Relaxed surfaces of MnAl2 (I4/mmm)

Miller indices refer to the conventional cell with roughly a = 3.1 Å, c = 8.3 Å. A slab's termination, or an adsorbate's site, needn't be the most stable one. Unless it was free, the lattice is the bulk crystal's, which may come from another functional.

A (001) slab (8 Al and 4 Mn atoms), relaxed in r2SCAN:
12
Lattice="3.0991 0 0 0 3.0991 0 0 0 30.3326" pbc="T T F"
Al 1.55 1.55 7.256
Mn 0 0 8.582
Al 1.55 1.55 9.994
Al 0 0 11.571
Mn 1.55 1.55 12.96
Al 0 0 14.369
Al 1.55 1.55 15.964
Mn 0 0 17.373
Al 1.55 1.55 18.763
Al 0 0 20.34
Mn 1.55 1.55 21.752
Al 0 0 23.073
